Relaxed structures from a DFT study of the Σ7 (21-30)[0001] symmetric tilt grain boundary in hcp Re

They can include metastable forms and reference structures, such as a clean host or a free molecule. Learned potentials proposed many of the starting structures, and made any amorphous part.

One form of the boundary (Re54), relaxed in r2SCAN:
{"group": "Pmmn", "origin": 2, "cell": {"a": 4.462, "b": 24.711, "c": 7.298}, "sites": [["Re", "2a", 0.25, 0.25, 0.6822], ["Re", "2b", 0.25, 0.75, 0.1299], ["Re", "2b", 0.25, 0.75, 0.7861], ["Re", "4e", 0.25, 0.0254, 0.5714], ["Re", "4e", 0.25, 0.0644, 0.9256], ["Re", "4e", 0.25, 0.0941, 0.2848], ["Re", "4e", 0.25, 0.1368, 0.6455], ["Re", "4e", 0.25, 0.1835, 0.9838], ["Re", "4e", 0.25, 0.1981, 0.3465], ["Re", "4e", 0.25, 0.514, 0.2133], ["Re", "4e", 0.25, 0.5454, 0.8642], ["Re", "4e", 0.25, 0.5843, 0.4969], ["Re", "4e", 0.25, 0.6276, 0.1464], ["Re", "4e", 0.25, 0.6492, 0.7972], ["Re", "4e", 0.25, 0.694, 0.4457]]}

One form of the boundary (Re54), relaxed in r2SCAN:
{"group": "Pmmn", "origin": 2, "cell": {"a": 4.462, "b": 24.711, "c": 7.298}, "sites": [["Re", "2a", 0.25, 0.25, 0.1822], ["Re", "2b", 0.25, 0.75, 0.2861], ["Re", "2b", 0.25, 0.75, 0.6299], ["Re", "4e", 0.25, 0.0254, 0.0714], ["Re", "4e", 0.25, 0.0644, 0.4256], ["Re", "4e", 0.25, 0.0941, 0.7848], ["Re", "4e", 0.25, 0.1368, 0.1455], ["Re", "4e", 0.25, 0.1835, 0.4838], ["Re", "4e", 0.25, 0.1981, 0.8466], ["Re", "4e", 0.25, 0.514, 0.7133], ["Re", "4e", 0.25, 0.5454, 0.3642], ["Re", "4e", 0.25, 0.5843, 0.9969], ["Re", "4e", 0.25, 0.6276, 0.6464], ["Re", "4e", 0.25, 0.6492, 0.2973], ["Re", "4e", 0.25, 0.694, 0.9457]]}

One form of the boundary (Re58), relaxed in r2SCAN:
{"group": "Pmmn", "origin": 2, "cell": {"a": 4.462, "b": 26.54, "c": 7.298}, "sites": [["Re", "2a", 0.25, 0.25, 0.3625], ["Re", "2b", 0.25, 0.75, 0.106], ["Re", "2b", 0.25, 0.75, 0.4492], ["Re", "4e", 0.25, 0.0057, 0.8916], ["Re", "4e", 0.25, 0.0405, 0.2529], ["Re", "4e", 0.25, 0.0765, 0.6035], ["Re", "4e", 0.25, 0.1049, 0.9662], ["Re", "4e", 0.25, 0.1443, 0.3251], ["Re", "4e", 0.25, 0.1877, 0.6634], ["Re", "4e", 0.25, 0.2017, 0.0265], ["Re", "4e", 0.25, 0.5294, 0.5341], ["Re", "4e", 0.25, 0.5601, 0.1846], ["Re", "4e", 0.25, 0.5956, 0.8159], ["Re", "4e", 0.25, 0.636, 0.4664], ["Re", "4e", 0.25, 0.6563, 0.1171], ["Re", "4e", 0.25, 0.6978, 0.7653]]}

One form of the boundary (Re112), relaxed in r2SCAN:
112
Lattice="4.462 7.2977 0 -4.462 7.2977 0 0 0 25.8447" pbc="T T T"
Re -3.382 6.497 0.328
Re 1.148 6.515 0.284
Re -1.148 8.08 0.645
Re 3.382 8.098 0.602
Re 1.084 3.913 1.218
Re 1.147 11.206 1.224
Re -1.099 5.492 1.517
Re 3.333 5.462 1.524
Re -3.307 8.618 2.116
Re 1.073 8.613 2.096
Re -1.117 2.898 2.445
Re -1.108 10.161 2.453
Re -3.309 6.023 3.013
Re 1.08 6.018 3.01
Re 3.343 7.571 3.201
Re -1.11 7.622 3.407
Re 1.142 3.367 3.954
Re 1.093 10.66 3.957
Re -1.121 4.912 4.202
Re -1.11 12.167 4.221
Re -3.481 8.203 4.801
Re 1.248 8.205 4.793
Re -1.107 2.524 5.336
Re -1.116 9.573 5.345
Re 1.14 5.466 5.597
Re 1.092 12.768 5.598
Re 3.341 7.043 5.74
Re 1.069 2.894 6.926
Re -1.114 4.764 6.926
Re -2.339 7.505 6.926
Re 0.121 7.506 6.926
Re 1.164 10.199 6.926
Re -1.116 11.753 6.926
Re 3.341 7.043 8.112
Re 1.14 5.466 8.255
Re 1.092 12.768 8.254
Re -1.107 2.524 8.516
Re -1.116 9.573 8.507
Re -3.481 8.203 9.051
Re 1.248 8.205 9.059
Re -1.11 12.167 9.631
Re -1.121 4.912 9.65
Re 1.142 3.367 9.898
Re 1.093 10.66 9.895
Re -1.11 7.622 10.445
Re 3.343 7.571 10.652
Re -3.309 6.023 10.839
Re 1.08 6.018 10.842
Re -1.117 2.898 11.407
Re -1.108 10.161 11.399
Re -3.307 8.618 11.736
Re 1.073 8.613 11.756
Re -1.099 5.492 12.335
Re 3.333 5.462 12.328
Re 1.084 3.913 12.634
Re 1.147 11.206 12.628
Re -1.148 8.08 13.207
Re 3.382 8.098 13.25
Re -3.382 6.497 13.524
Re 1.148 6.515 13.568
Re -1.147 3.389 14.146
Re -1.084 10.682 14.14
Re -3.333 9.133 14.447
Re 1.099 9.104 14.439
Re -1.073 5.982 15.019
Re 3.307 5.977 15.039
Re 1.108 4.435 15.376
Re 1.117 11.697 15.367
Re -1.08 8.577 15.933
Re 3.309 8.572 15.935
Re -3.343 7.025 16.123
Re 1.11 6.973 16.33
Re -1.093 3.935 16.88
Re -1.142 11.228 16.877
Re 1.11 2.428 17.143
Re 1.121 9.683 17.124
Re -1.248 6.39 17.716
Re 3.481 6.392 17.723
Re 1.116 5.023 18.268
Re 1.107 12.071 18.259
Re -1.092 1.828 18.52
Re -1.14 9.13 18.519
Re -3.341 7.552 18.662
Re 1.116 2.843 19.848
Re -1.164 4.397 19.848
Re -0.121 7.089 19.848
Re 2.339 7.091 19.848
Re 1.114 9.831 19.848
Re -1.069 11.701 19.848
Re -3.341 7.552 21.034
Re -1.092 1.828 21.176
Re -1.14 9.13 21.178
Re 1.116 5.023 21.429
Re 1.107 12.071 21.438
Re -1.248 6.39 21.981
Re 3.481 6.392 21.974
Re 1.11 2.428 22.553
Re 1.121 9.683 22.573
Re -1.093 3.935 22.817
Re -1.142 11.228 22.82
Re 1.11 6.973 23.367
Re -3.343 7.025 23.574
Re -1.08 8.577 23.764
Re 3.309 8.572 23.762
Re 1.108 4.435 24.321
Re 1.117 11.697 24.33
Re -1.073 5.982 24.678
Re 3.307 5.977 24.658
Re -3.333 9.133 25.25
Re 1.099 9.104 25.258
Re -1.147 3.389 25.551
Re -1.084 10.682 25.557

One form of the boundary (Re62), relaxed in r2SCAN:
62
Lattice="4.462 0 0 0 7.2977 0 0 0 28.3338" pbc="T T T"
Re 1.115 6.254 0.266
Re 3.346 0.517 0.542
Re 1.115 3.697 1.071
Re 3.346 5.244 1.519
Re 1.115 1.014 2.012
Re 3.346 2.602 2.26
Re 1.115 5.76 3.086
Re 3.346 7.281 3.306
Re 1.115 3.211 3.622
Re 3.346 4.811 4.462
Re 1.115 0.646 4.725
Re 3.346 2.162 4.828
Re 1.115 3.133 6.11
Re 1.115 5.637 6.11
Re 3.346 7.011 6.11
Re 3.346 2.162 7.392
Re 1.115 0.646 7.496
Re 3.346 4.811 7.759
Re 1.115 3.211 8.599
Re 3.346 7.281 8.915
Re 1.115 5.76 9.135
Re 3.346 2.602 9.961
Re 1.115 1.014 10.208
Re 3.346 5.244 10.702
Re 1.115 3.697 11.15
Re 3.346 0.517 11.679
Re 1.115 6.254 11.954
Re 3.346 3.121 12.593
Re 1.115 1.555 12.918
Re 3.346 5.743 13.47
Re 1.115 4.177 13.795
Re 3.346 1.044 14.433
Re 1.115 6.781 14.709
Re 3.346 3.601 15.238
Re 1.115 2.054 15.686
Re 3.346 6.283 16.179
Re 1.115 4.695 16.426
Re 3.346 1.537 17.253
Re 1.115 0.017 17.473
Re 3.346 4.087 17.789
Re 1.115 2.487 18.628
Re 3.346 6.652 18.892
Re 1.115 5.135 18.995
Re 1.115 0.287 20.277
Re 3.346 1.661 20.277
Re 3.346 4.165 20.277
Re 1.115 5.135 21.559
Re 3.346 6.652 21.662
Re 1.115 2.487 21.926
Re 3.346 4.087 22.766
Re 1.115 0.017 23.082
Re 3.346 1.537 23.302
Re 1.115 4.695 24.128
Re 3.346 6.283 24.375
Re 1.115 2.054 24.869
Re 3.346 3.601 25.317
Re 1.115 6.781 25.846
Re 3.346 1.044 26.121
Re 1.115 4.177 26.759
Re 3.346 5.743 27.085
Re 1.115 1.555 27.637
Re 3.346 3.121 27.962

One form of the boundary (Re110), relaxed in r2SCAN:
110
Lattice="4.462 7.2977 0 -4.462 7.2977 0 0 0 25.3717" pbc="T T T"
Re -1.108 9.13 0.236
Re 3.34 9.125 0.224
Re 1.084 4.98 0.842
Re 1.147 12.278 0.834
Re -1.127 6.531 1.161
Re 3.355 6.523 1.206
Re 1.035 2.396 1.683
Re 1.195 9.692 1.69
Re -1.114 11.158 2.108
Re -1.118 3.99 2.164
Re -3.302 7.068 2.687
Re 1.066 7.07 2.686
Re -1.117 8.586 2.9
Re 3.355 8.577 2.887
Re 1.346 4.622 3.501
Re 0.89 11.916 3.499
Re -1.113 5.994 3.994
Re 3.338 6.12 4.146
Re 1.177 1.965 4.232
Re 1.063 9.254 4.232
Re -2.336 3.962 5.539
Re 0.12 3.963 5.539
Re -3.309 6.71 5.539
Re 1.078 6.718 5.539
Re -1.128 8.263 5.539
Re 3.347 8.516 5.539
Re -0.983 10.985 5.539
Re 1.177 1.965 6.845
Re 1.063 9.254 6.846
Re 3.338 6.12 6.931
Re -1.113 5.994 7.084
Re 1.346 4.622 7.577
Re 0.89 11.916 7.579
Re -1.117 8.586 8.177
Re 3.355 8.577 8.191
Re -3.302 7.068 8.391
Re 1.066 7.07 8.392
Re -1.118 3.99 8.913
Re -1.114 11.158 8.97
Re 1.035 2.396 9.395
Re 1.195 9.692 9.388
Re -1.127 6.531 9.916
Re 3.355 6.523 9.872
Re 1.084 4.98 10.235
Re 1.147 12.278 10.244
Re -1.108 9.13 10.842
Re 3.34 9.125 10.853
Re -3.36 7.575 11.138
Re 1.127 7.567 11.129
Re -1.082 4.423 11.673
Re -1.148 11.74 11.672
Re 1.148 2.855 12.092
Re 1.082 10.172 12.09
Re -1.127 7.028 12.634
Re 3.36 7.02 12.625
Re -3.34 5.47 12.91
Re 1.108 5.465 12.922
Re -1.147 2.318 13.52
Re -1.084 9.616 13.528
Re 1.127 8.064 13.847
Re -3.355 8.072 13.892
Re -1.195 4.904 14.375
Re -1.035 12.2 14.368
Re 1.114 3.437 14.793
Re 1.118 10.605 14.85
Re -1.066 7.525 15.371
Re 3.302 7.527 15.373
Re -3.355 6.018 15.572
Re 1.117 6.009 15.586
Re -0.89 2.68 16.184
Re -1.346 9.973 16.187
Re 1.113 8.602 16.68
Re -3.338 8.476 16.832
Re -1.063 5.342 16.917
Re -1.177 12.63 16.918
Re 0.983 3.61 18.225
Re -3.347 6.079 18.225
Re 1.128 6.332 18.225
Re -1.078 7.878 18.225
Re 3.309 7.886 18.225
Re -0.12 10.632 18.225
Re 2.336 10.634 18.225
Re -1.063 5.342 19.532
Re -1.177 12.63 19.531
Re -3.338 8.476 19.617
Re 1.113 8.602 19.77
Re -0.89 2.68 20.265
Re -1.346 9.973 20.263
Re -3.355 6.018 20.877
Re 1.117 6.009 20.863
Re -1.066 7.525 21.078
Re 3.302 7.527 21.077
Re 1.118 10.605 21.599
Re 1.114 3.437 21.656
Re -1.195 4.904 22.074
Re -1.035 12.2 22.081
Re -3.355 8.072 22.558
Re 1.127 8.064 22.602
Re -1.147 2.318 22.93
Re -1.084 9.616 22.921
Re -3.34 5.47 23.539
Re 1.108 5.465 23.528
Re -1.127 7.028 23.815
Re 3.36 7.02 23.824
Re 1.148 2.855 24.358
Re 1.082 10.172 24.359
Re -1.082 4.423 24.776
Re -1.148 11.74 24.778
Re -3.36 7.575 25.311
Re 1.127 7.567 25.32

The cleaved cell (Re54), relaxed in r2SCAN:
54
Lattice="4.462 0 0 0 7.2977 0 0 0 37.7108" pbc="T T F"
Re 1.116 3.315 7.119
Re 3.347 1.995 7.384
Re 1.116 5.97 8.013
Re 3.347 4.431 8.211
Re 1.116 1.348 8.688
Re 3.347 6.999 8.974
Re 1.116 3.891 9.684
Re 3.347 2.326 9.965
Re 1.116 6.506 10.561
Re 3.347 4.971 10.875
Re 1.116 1.809 11.474
Re 3.347 0.254 11.758
Re 1.116 4.435 12.394
Re 3.347 2.859 12.698
Re 1.116 7.042 13.293
Re 3.347 5.474 13.59
Re 1.116 2.349 14.191
Re 3.347 0.782 14.486
Re 1.116 4.949 15.096
Re 3.347 3.388 15.396
Re 1.116 0.26 15.993
Re 3.347 5.996 16.295
Re 1.116 2.864 16.899
Re 3.347 1.307 17.195
Re 1.116 5.472 17.804
Re 3.347 3.915 18.102
Re 1.116 0.779 18.707
Re 3.347 6.525 19.004
Re 1.116 3.388 19.608
Re 3.347 1.831 19.907
Re 1.116 5.996 20.516
Re 3.347 4.44 20.812
Re 1.116 1.307 21.415
Re 3.347 7.043 21.718
Re 1.116 3.915 22.314
Re 3.347 2.355 22.615
Re 1.116 6.522 23.225
Re 3.347 4.954 23.52
Re 1.116 1.83 24.121
Re 3.347 0.262 24.418
Re 1.116 4.445 25.013
Re 3.347 2.869 25.317
Re 1.116 7.05 25.953
Re 3.347 5.494 26.237
Re 1.116 2.332 26.835
Re 3.347 0.797 27.15
Re 1.116 4.977 27.746
Re 3.347 3.412 28.027
Re 1.116 0.304 28.737
Re 3.347 5.956 29.023
Re 1.116 2.873 29.5
Re 3.347 1.333 29.698
Re 1.116 5.309 30.326
Re 3.347 3.989 30.592

The cleaved cell (Re54), relaxed in r2SCAN under constraints:
54
Lattice="4.462 0 0 0 7.2977 0 0 0 37.7108" pbc="T T F"
Re 1.116 4.616 7.066
Re 3.347 3.301 7.327
Re 1.116 7.267 7.951
Re 3.347 5.732 8.158
Re 1.116 2.647 8.632
Re 3.347 1.003 8.925
Re 1.116 5.197 9.633
Re 3.347 3.633 9.912
Re 1.116 0.503 10.493
Re 3.347 6.27 10.841
Re 1.116 3.118 11.41
Re 3.347 1.553 11.693
Re 1.116 5.741 12.379
Re 3.347 4.17 12.66
Re 1.116 0.991 13.155
Re 3.347 6.755 13.625
Re 1.116 3.672 14.115
Re 3.347 2.078 14.357
Re 1.116 6.229 15.185
Re 3.347 4.71 15.412
Re 1.116 1.48 15.72
Re 3.347 7.179 16.567
Re 1.116 4.045 16.827
Re 3.347 2.529 16.927
Re 1.116 1.561 18.21
Re 3.347 4.979 18.21
Re 1.116 6.35 18.21
Re 3.347 2.529 19.493
Re 1.116 4.045 19.594
Re 3.347 7.179 19.853
Re 1.116 1.48 20.701
Re 3.347 4.71 21.009
Re 1.116 6.229 21.236
Re 3.347 2.078 22.063
Re 1.116 3.672 22.305
Re 3.347 6.755 22.796
Re 1.116 0.991 23.265
Re 3.347 4.17 23.761
Re 1.116 5.741 24.041
Re 3.347 1.568 24.704
Re 1.116 3.144 25.004
Re 3.347 6.263 25.538
Re 1.116 0.515 25.919
Re 3.347 3.653 26.502
Re 1.116 5.215 26.827
Re 3.347 1.039 27.44
Re 1.116 2.628 27.722
Re 3.347 5.752 28.25
Re 1.116 0.004 28.628
Re 3.347 3.081 29.226
Re 1.116 4.646 29.659
Re 3.347 0.629 30.106
Re 1.116 2.003 30.246
Re 3.347 5.438 30.645

The cleaved cell (Re54), relaxed in r2SCAN under constraints:
54
Lattice="4.462 0 0 0 7.2977 0 0 0 37.7108" pbc="T T F"
Re 3.346 5.433 7.066
Re 1.115 1.998 7.464
Re 3.346 0.624 7.605
Re 1.115 4.641 8.052
Re 3.346 3.077 8.484
Re 1.115 0.001 9.084
Re 3.346 5.749 9.46
Re 1.115 2.625 9.989
Re 3.346 1.036 10.271
Re 1.115 5.212 10.883
Re 3.346 3.651 11.208
Re 1.115 0.513 11.792
Re 3.346 6.261 12.172
Re 1.115 3.143 12.706
Re 3.346 1.567 13.007
Re 1.115 5.741 13.669
Re 3.346 4.17 13.95
Re 1.115 0.991 14.445
Re 3.346 6.755 14.915
Re 1.115 3.672 15.405
Re 3.346 2.078 15.647
Re 1.115 6.229 16.475
Re 3.346 4.71 16.702
Re 1.115 1.48 17.01
Re 3.346 7.179 17.857
Re 1.115 4.045 18.117
Re 3.346 2.529 18.218
Re 1.115 1.561 19.5
Re 3.346 4.979 19.5
Re 1.115 6.35 19.5
Re 3.346 2.529 20.783
Re 1.115 4.045 20.884
Re 3.346 7.179 21.144
Re 1.115 1.48 21.991
Re 3.346 4.71 22.299
Re 1.115 6.229 22.526
Re 3.346 2.078 23.354
Re 1.115 3.672 23.596
Re 3.346 6.755 24.086
Re 1.115 0.991 24.556
Re 3.346 4.17 25.051
Re 1.115 5.741 25.332
Re 3.346 1.553 26.018
Re 1.115 3.118 26.301
Re 3.346 6.27 26.87
Re 1.115 0.502 27.218
Re 3.346 3.632 27.799
Re 1.115 5.195 28.078
Re 3.346 1.001 28.786
Re 1.115 2.645 29.078
Re 3.346 5.73 29.553
Re 1.115 7.265 29.761
Re 3.346 3.298 30.384
Re 1.115 4.612 30.645
